Relaxed structures from a DFT study of SiH2I2 adsorbed on TiN(111), with a full layer of O in the places of the next N, and H on one O in three

They can include metastable forms and reference structures, such as a clean host or a free molecule. Learned potentials proposed many of the starting structures, and made any amorphous part.

A slab (H6I2N36O24SiTi48), relaxed in r2SCAN+rVV10 with the first 48 atoms held:
117
Lattice="10.3475 0 0 -5.1737 8.9612 0 0 0 31" pbc="T T F"
O 1.725 0 5
O 6.898 0 5
O -0.862 1.494 5
O 4.311 1.494 5
O 1.725 2.987 5
O 6.898 2.987 5
O -0.862 4.481 5
O 4.311 4.481 5
O -3.449 5.974 5
O 1.725 5.974 5
O -0.862 7.468 5
O 4.311 7.468 5
Ti 3.449 0 5.95
Ti 8.623 0 5.95
Ti 0.862 1.494 5.95
Ti 6.036 1.494 5.95
Ti -1.725 2.987 5.95
Ti 3.449 2.987 5.95
Ti 0.862 4.481 5.95
Ti 6.036 4.481 5.95
Ti -1.725 5.974 5.95
Ti 3.449 5.974 5.95
Ti -4.311 7.468 5.95
Ti 0.862 7.468 5.95
N 0 0 7.17
N 5.174 0 7.17
N 2.587 1.494 7.17
N 7.761 1.494 7.17
N 0 2.987 7.17
N 5.174 2.987 7.17
N -2.587 4.481 7.17
N 2.587 4.481 7.17
N 0 5.974 7.17
N 5.174 5.974 7.17
N -2.587 7.468 7.17
N 2.587 7.468 7.17
Ti 1.725 0 8.389
Ti 6.898 0 8.389
Ti -0.862 1.494 8.389
Ti 4.311 1.494 8.389
Ti 1.725 2.987 8.389
Ti 6.898 2.987 8.389
Ti -0.862 4.481 8.389
Ti 4.311 4.481 8.389
Ti -3.449 5.974 8.389
Ti 1.725 5.974 8.389
Ti -0.862 7.468 8.389
Ti 4.311 7.468 8.389
N 0.86 1.496 9.618
N 6.036 1.498 9.616
N -1.721 2.99 9.616
N 3.452 2.985 9.618
N 0.858 4.476 9.614
N 6.032 4.479 9.614
N -1.727 5.98 9.616
N 3.445 5.976 9.614
N -4.307 7.471 9.617
N 0.868 7.468 9.616
N -1.724 8.958 9.614
N 3.45 8.958 9.614
Ti 5.175 -0.001 10.838
Ti 2.58 1.486 10.846
Ti 7.768 1.49 10.841
Ti 5.176 2.99 10.846
Ti 2.583 4.479 10.837
Ti 7.756 4.48 10.835
Ti 0 5.974 10.834
Ti 5.17 5.982 10.843
Ti -5.174 8.96 10.838
Ti 0.001 2.981 10.86
Ti -2.589 7.474 10.86
Ti 2.596 7.472 10.859
N -0.856 1.499 12.071
N 4.316 1.5 12.07
N 1.715 2.994 12.065
N 6.883 2.988 12.069
N -0.856 4.47 12.069
N 4.319 4.469 12.068
N -3.443 5.978 12.061
N 1.728 5.981 12.07
N -0.874 7.469 12.071
N 4.301 7.469 12.069
N -3.444 8.954 12.076
N 1.724 8.95 12.062
Ti 8.624 0.053 13.225
Ti 0.911 1.472 13.233
Ti 5.989 7.442 13.221
Ti 3.491 0.062 13.279
Ti 6.083 1.431 13.258
Ti 3.374 2.984 13.257
Ti 8.551 2.99 13.257
Ti 0.898 4.542 13.277
Ti 6.073 4.554 13.27
Ti -1.688 5.917 13.262
Ti 3.487 5.908 13.254
Ti 0.786 7.463 13.26
O 5.176 -0.001 14.26
O 2.598 1.492 14.254
O 7.763 1.487 14.251
O 2.588 4.478 14.259
O 7.757 4.478 14.255
O -0.004 5.969 14.259
O 5.164 5.972 14.254
O 10.334 0 14.442
O -0.004 2.993 14.366
O 5.177 2.987 14.388
O -2.584 7.459 14.366
O 2.581 7.461 14.37
H -2.697 7.37 15.349
H 2.682 7.527 15.334
H -0.127 2.944 15.351
H 5.189 2.99 15.353
Si 0.054 0.049 16.213
H 1.33 0.787 16.217
H 3.941 8.279 16.381
I -1.027 2.115 17.429
I -3.881 7.039 17.421

A slab (H6I2N36O24SiTi48), relaxed in r2SCAN+rVV10 with the first 48 atoms held:
117
Lattice="10.3475 0 0 -5.1737 8.9612 0 0 0 31" pbc="T T F"
O 1.725 0 5
O 6.898 0 5
O -0.862 1.494 5
O 4.311 1.494 5
O 1.725 2.987 5
O 6.898 2.987 5
O -0.862 4.481 5
O 4.311 4.481 5
O -3.449 5.974 5
O 1.725 5.974 5
O -0.862 7.468 5
O 4.311 7.468 5
Ti 3.449 0 5.95
Ti 8.623 0 5.95
Ti 0.862 1.494 5.95
Ti 6.036 1.494 5.95
Ti -1.725 2.987 5.95
Ti 3.449 2.987 5.95
Ti 0.862 4.481 5.95
Ti 6.036 4.481 5.95
Ti -1.725 5.974 5.95
Ti 3.449 5.974 5.95
Ti -4.311 7.468 5.95
Ti 0.862 7.468 5.95
N 0 0 7.17
N 5.174 0 7.17
N 2.587 1.494 7.17
N 7.761 1.494 7.17
N 0 2.987 7.17
N 5.174 2.987 7.17
N -2.587 4.481 7.17
N 2.587 4.481 7.17
N 0 5.974 7.17
N 5.174 5.974 7.17
N -2.587 7.468 7.17
N 2.587 7.468 7.17
Ti 1.725 0 8.389
Ti 6.898 0 8.389
Ti -0.862 1.494 8.389
Ti 4.311 1.494 8.389
Ti 1.725 2.987 8.389
Ti 6.898 2.987 8.389
Ti -0.862 4.481 8.389
Ti 4.311 4.481 8.389
Ti -3.449 5.974 8.389
Ti 1.725 5.974 8.389
Ti -0.862 7.468 8.389
Ti 4.311 7.468 8.389
N 0.861 1.498 9.616
N 6.035 1.497 9.616
N -1.721 2.988 9.616
N 3.454 2.987 9.616
N 0.86 4.477 9.613
N 6.034 4.477 9.614
N -1.726 5.978 9.617
N 3.447 5.979 9.615
N -4.307 7.469 9.616
N 0.867 7.468 9.616
N -1.726 8.957 9.614
N 3.447 8.958 9.613
Ti 0 -0.001 10.838
Ti 2.586 1.492 10.837
Ti 7.76 1.493 10.839
Ti 2.587 4.48 10.835
Ti 7.76 4.479 10.839
Ti -0.001 5.974 10.839
Ti 5.173 5.974 10.838
Ti 0 8.959 10.839
Ti 0.001 2.99 10.857
Ti 5.176 2.989 10.855
Ti -2.586 7.47 10.857
Ti 2.589 7.471 10.858
N -0.859 1.502 12.068
N 4.316 1.501 12.068
N 1.713 2.988 12.066
N 6.886 2.987 12.07
N -0.857 4.471 12.071
N 4.318 4.468 12.067
N -3.444 5.982 12.069
N 1.729 5.983 12.068
N -0.875 7.468 12.072
N 4.299 7.468 12.068
N 1.731 8.949 12.07
N -3.442 8.95 12.069
Ti 0.901 1.427 13.246
Ti 6.077 1.424 13.249
Ti 3.367 2.988 13.248
Ti 3.489 5.904 13.246
Ti 5.956 7.47 13.247
Ti 3.489 0.07 13.261
Ti 8.664 0.069 13.255
Ti 8.544 2.989 13.255
Ti 0.903 4.551 13.255
Ti 6.078 4.551 13.255
Ti -1.683 5.906 13.257
Ti 0.782 7.469 13.253
O -0.001 0.003 14.278
O 2.587 1.492 14.268
O 7.76 1.491 14.275
O 2.586 4.476 14.273
O 7.755 4.478 14.274
O 0 5.97 14.272
O 5.172 5.966 14.264
O -0.001 8.96 14.273
O 0 2.989 14.37
O 5.171 2.983 14.383
O -2.595 7.467 14.387
O 2.59 7.461 14.386
H 0.075 2.98 15.337
H 5.164 2.969 15.345
H 2.605 7.422 15.349
H -2.641 7.472 15.351
H 8.757 0.907 16.527
I 5.251 7.251 17.467
I 1.164 2.193 17.61
Si 9.656 0.596 17.656
H 8.988 0.737 18.965

A slab (H6I2N36O24SiTi48), relaxed in r2SCAN+rVV10 with the first 48 atoms held:
117
Lattice="10.3475 0 0 -5.1737 8.9612 0 0 0 31" pbc="T T F"
O 1.725 0 5
O 6.898 0 5
O -0.862 1.494 5
O 4.311 1.494 5
O 1.725 2.987 5
O 6.898 2.987 5
O -0.862 4.481 5
O 4.311 4.481 5
O -3.449 5.974 5
O 1.725 5.974 5
O -0.862 7.468 5
O 4.311 7.468 5
Ti 3.449 0 5.95
Ti 8.623 0 5.95
Ti 0.862 1.494 5.95
Ti 6.036 1.494 5.95
Ti -1.725 2.987 5.95
Ti 3.449 2.987 5.95
Ti 0.862 4.481 5.95
Ti 6.036 4.481 5.95
Ti -1.725 5.974 5.95
Ti 3.449 5.974 5.95
Ti -4.311 7.468 5.95
Ti 0.862 7.468 5.95
N 0 0 7.17
N 5.174 0 7.17
N 2.587 1.494 7.17
N 7.761 1.494 7.17
N 0 2.987 7.17
N 5.174 2.987 7.17
N -2.587 4.481 7.17
N 2.587 4.481 7.17
N 0 5.974 7.17
N 5.174 5.974 7.17
N -2.587 7.468 7.17
N 2.587 7.468 7.17
Ti 1.725 0 8.389
Ti 6.898 0 8.389
Ti -0.862 1.494 8.389
Ti 4.311 1.494 8.389
Ti 1.725 2.987 8.389
Ti 6.898 2.987 8.389
Ti -0.862 4.481 8.389
Ti 4.311 4.481 8.389
Ti -3.449 5.974 8.389
Ti 1.725 5.974 8.389
Ti -0.862 7.468 8.389
Ti 4.311 7.468 8.389
N 0.861 1.497 9.616
N 6.035 1.498 9.616
N -1.72 2.988 9.616
N 3.454 2.987 9.616
N 0.86 4.477 9.613
N 6.034 4.477 9.614
N -1.726 5.978 9.616
N 3.448 5.978 9.616
N -4.307 7.468 9.616
N 0.867 7.469 9.615
N -1.727 8.957 9.614
N 3.447 8.958 9.614
Ti 0 -0.001 10.839
Ti 5.174 0 10.838
Ti 2.587 1.493 10.839
Ti 7.76 1.494 10.839
Ti 2.587 4.479 10.838
Ti 7.76 4.48 10.84
Ti 0 5.973 10.836
Ti 5.174 5.974 10.838
Ti 0.001 2.988 10.857
Ti 5.174 2.989 10.858
Ti -2.586 7.469 10.857
Ti 2.588 7.47 10.855
N -0.859 1.503 12.068
N 4.316 1.502 12.069
N 1.713 2.987 12.068
N 6.886 2.987 12.072
N -0.857 4.469 12.069
N 4.318 4.469 12.07
N -3.445 5.982 12.07
N 1.73 5.983 12.066
N -0.875 7.467 12.067
N 4.3 7.468 12.07
N -3.444 8.95 12.069
N 1.731 8.951 12.069
Ti 0.901 1.427 13.247
Ti 3.49 5.904 13.248
Ti 0.78 7.467 13.249
Ti 3.487 0.069 13.254
Ti 8.663 0.071 13.254
Ti 6.075 1.424 13.251
Ti 3.367 2.986 13.253
Ti 8.542 2.986 13.256
Ti 0.9 4.55 13.252
Ti 6.077 4.551 13.261
Ti -1.684 5.905 13.251
Ti 5.957 7.466 13.254
O 2.582 1.487 14.281
O 7.758 1.488 14.273
O 2.584 4.481 14.267
O 7.759 4.478 14.272
O 0 5.972 14.273
O 5.169 5.971 14.273
O 0.001 8.956 14.268
O 5.17 8.957 14.273
O -0.002 2.987 14.377
O 5.168 2.982 14.388
O -2.586 7.462 14.376
O 2.585 7.465 14.383
H 0.054 3.026 15.342
H -2.517 7.482 15.341
H 2.583 7.462 15.345
H 5.152 2.97 15.351
H 0.731 0.398 16.535
I 1.797 3.291 17.506
I -1.451 8.693 17.555
Si 1.558 0.864 17.666
H 0.961 0.556 18.98

A slab (H6I2N36O24SiTi48), relaxed in rev-vdW-DF2 with the first 48 atoms held:
117
Lattice="10.362 0 0 -5.181 8.9737 0 0 0 31.0434" pbc="T T F"
O 1.727 0 5.007
O 6.908 0 5.007
O -0.863 1.496 5.007
O 4.317 1.496 5.007
O 1.727 2.991 5.007
O 6.908 2.991 5.007
O -0.863 4.487 5.007
O 4.317 4.487 5.007
O -3.454 5.982 5.007
O 1.727 5.982 5.007
O -0.863 7.479 5.007
O 4.317 7.479 5.007
Ti 3.454 0 5.958
Ti 8.635 0 5.958
Ti 0.863 1.496 5.958
Ti 6.045 1.496 5.958
Ti -1.727 2.991 5.958
Ti 3.454 2.991 5.958
Ti 0.863 4.487 5.958
Ti 6.045 4.487 5.958
Ti -1.727 5.982 5.958
Ti 3.454 5.982 5.958
Ti -4.317 7.479 5.958
Ti 0.863 7.479 5.958
N 0 0 7.18
N 5.181 0 7.18
N 2.591 1.496 7.18
N 7.772 1.496 7.18
N 0 2.991 7.18
N 5.181 2.991 7.18
N -2.591 4.487 7.18
N 2.591 4.487 7.18
N 0 5.982 7.18
N 5.181 5.982 7.18
N -2.591 7.479 7.18
N 2.591 7.479 7.18
Ti 1.727 0 8.401
Ti 6.908 0 8.401
Ti -0.863 1.496 8.401
Ti 4.317 1.496 8.401
Ti 1.727 2.991 8.401
Ti 6.908 2.991 8.401
Ti -0.863 4.487 8.401
Ti 4.317 4.487 8.401
Ti -3.454 5.982 8.401
Ti 1.727 5.982 8.401
Ti -0.863 7.479 8.401
Ti 4.317 7.479 8.401
N 0.862 1.499 9.629
N 6.043 1.5 9.629
N -1.722 2.992 9.629
N 3.458 2.992 9.629
N 0.862 4.484 9.627
N 6.042 4.484 9.627
N -1.728 5.987 9.628
N 3.452 5.987 9.63
N -4.314 7.479 9.629
N 0.868 7.479 9.629
N -1.729 8.971 9.627
N 3.452 8.97 9.627
Ti 5.182 0 10.852
Ti 2.59 1.496 10.853
Ti 7.772 1.495 10.852
Ti 0.001 2.993 10.871
Ti 5.182 2.994 10.872
Ti -2.589 4.486 10.85
Ti 2.591 4.486 10.854
Ti 0 5.983 10.852
Ti 5.18 5.983 10.854
Ti -2.59 7.481 10.872
Ti 2.591 7.481 10.873
Ti -5.181 8.972 10.854
N -0.859 1.504 12.082
N 4.321 1.505 12.082
N 1.716 2.992 12.085
N 6.896 2.993 12.081
N -0.856 4.475 12.082
N 4.324 4.477 12.085
N -3.45 5.992 12.082
N 1.732 5.992 12.084
N -0.875 7.479 12.081
N 4.305 7.479 12.087
N -3.449 8.962 12.084
N 1.734 8.962 12.084
Ti 3.493 0.067 13.268
Ti 8.674 0.072 13.275
Ti 0.904 1.427 13.265
Ti 6.082 1.429 13.263
Ti 3.376 2.994 13.271
Ti 8.554 2.993 13.266
Ti 0.904 4.559 13.273
Ti 6.085 4.557 13.275
Ti -1.689 5.915 13.261
Ti 3.494 5.914 13.271
Ti 0.781 7.481 13.27
Ti 5.965 7.48 13.275
O 5.175 0.001 14.305
O 10.36 0 14.301
O 2.589 1.493 14.3
O 7.771 1.496 14.296
O 2.586 4.484 14.301
O 7.771 4.484 14.299
O -0.003 5.979 14.296
O 5.18 5.98 14.299
O -0.002 2.989 14.409
O 5.183 2.991 14.398
O -2.591 7.473 14.398
O 2.585 7.478 14.412
H -0.006 2.982 15.381
H 5.256 2.955 15.374
H -2.526 7.424 15.374
H 2.575 7.476 15.386
H 3.146 1.167 16.626
I 6.162 1.835 17.64
I -0.96 7.227 17.591
Si 3.98 0.697 17.762
H 3.394 1 19.092

A slab (H6I2N36O24SiTi48), relaxed in vdW-DF2 with the first 48 atoms held:
117
Lattice="10.6041 0 0 -5.3021 9.1834 0 0 0 31.7688" pbc="T T F"
O 1.768 0 5.124
O 7.069 0 5.124
O -0.883 1.531 5.124
O 4.418 1.531 5.124
O 1.768 3.061 5.124
O 7.069 3.061 5.124
O -0.883 4.592 5.124
O 4.418 4.592 5.124
O -3.535 6.122 5.124
O 1.768 6.122 5.124
O -0.883 7.653 5.124
O 4.418 7.653 5.124
Ti 3.534 0 6.098
Ti 8.837 0 6.098
Ti 0.883 1.531 6.098
Ti 6.186 1.531 6.098
Ti -1.768 3.061 6.098
Ti 3.534 3.061 6.098
Ti 0.883 4.592 6.098
Ti 6.186 4.592 6.098
Ti -1.768 6.122 6.098
Ti 3.534 6.122 6.098
Ti -4.418 7.653 6.098
Ti 0.883 7.653 6.098
N 0 0 7.348
N 5.302 0 7.348
N 2.651 1.531 7.348
N 7.953 1.531 7.348
N 0 3.061 7.348
N 5.302 3.061 7.348
N -2.651 4.592 7.348
N 2.651 4.592 7.348
N 0 6.122 7.348
N 5.302 6.122 7.348
N -2.651 7.653 7.348
N 2.651 7.653 7.348
Ti 1.768 0 8.597
Ti 7.069 0 8.597
Ti -0.883 1.531 8.597
Ti 4.418 1.531 8.597
Ti 1.768 3.061 8.597
Ti 7.069 3.061 8.597
Ti -0.883 4.592 8.597
Ti 4.418 4.592 8.597
Ti -3.535 6.122 8.597
Ti 1.768 6.122 8.597
Ti -0.883 7.653 8.597
Ti 4.418 7.653 8.597
N 0.882 1.535 9.853
N 6.184 1.536 9.852
N -1.762 3.062 9.852
N 3.54 3.062 9.852
N 0.882 4.588 9.851
N 6.183 4.588 9.85
N -1.769 6.127 9.852
N 3.533 6.127 9.853
N -4.414 7.654 9.852
N 0.889 7.654 9.852
N -1.77 9.18 9.85
N 3.533 9.179 9.851
Ti 5.303 -0.001 11.097
Ti 2.651 1.531 11.098
Ti 7.953 1.53 11.097
Ti 0.002 3.064 11.131
Ti 5.304 3.065 11.131
Ti -2.65 4.59 11.095
Ti 2.651 4.59 11.098
Ti 0 6.123 11.097
Ti 5.301 6.122 11.098
Ti -2.65 7.657 11.132
Ti 2.652 7.656 11.133
Ti -5.302 9.182 11.099
N -0.88 1.537 12.365
N 4.421 1.538 12.363
N 1.757 3.062 12.367
N 7.06 3.062 12.363
N -0.878 4.581 12.364
N 4.423 4.583 12.367
N -3.532 6.13 12.363
N 1.771 6.13 12.366
N -0.893 7.653 12.363
N 4.408 7.654 12.368
N -3.531 9.174 12.366
N 1.773 9.174 12.366
Ti 3.58 0.079 13.581
Ti 8.883 0.084 13.589
Ti 0.933 1.451 13.578
Ti 6.23 1.453 13.575
Ti 3.443 3.064 13.584
Ti 8.742 3.063 13.579
Ti 0.931 4.676 13.586
Ti 6.233 4.674 13.587
Ti -1.723 6.044 13.572
Ti 3.582 6.044 13.582
Ti 0.788 7.657 13.582
Ti 6.092 7.656 13.586
O 5.297 0.002 14.613
O 10.602 0 14.61
O 2.652 1.528 14.611
O 7.953 1.531 14.606
O 2.647 4.59 14.61
O 7.953 4.589 14.608
O -0.002 6.119 14.605
O 5.302 6.12 14.608
O -0.002 3.059 14.723
O 5.304 3.063 14.711
O -2.654 7.647 14.712
O 2.646 7.653 14.726
H 5.362 3.043 15.684
H -0.005 3.053 15.693
H -2.609 7.604 15.684
H 2.637 7.651 15.697
H 3.246 1.186 17.1
I -0.946 7.415 17.999
I 6.298 1.905 18.066
Si 4.098 0.713 18.205
H 3.524 0.997 19.533
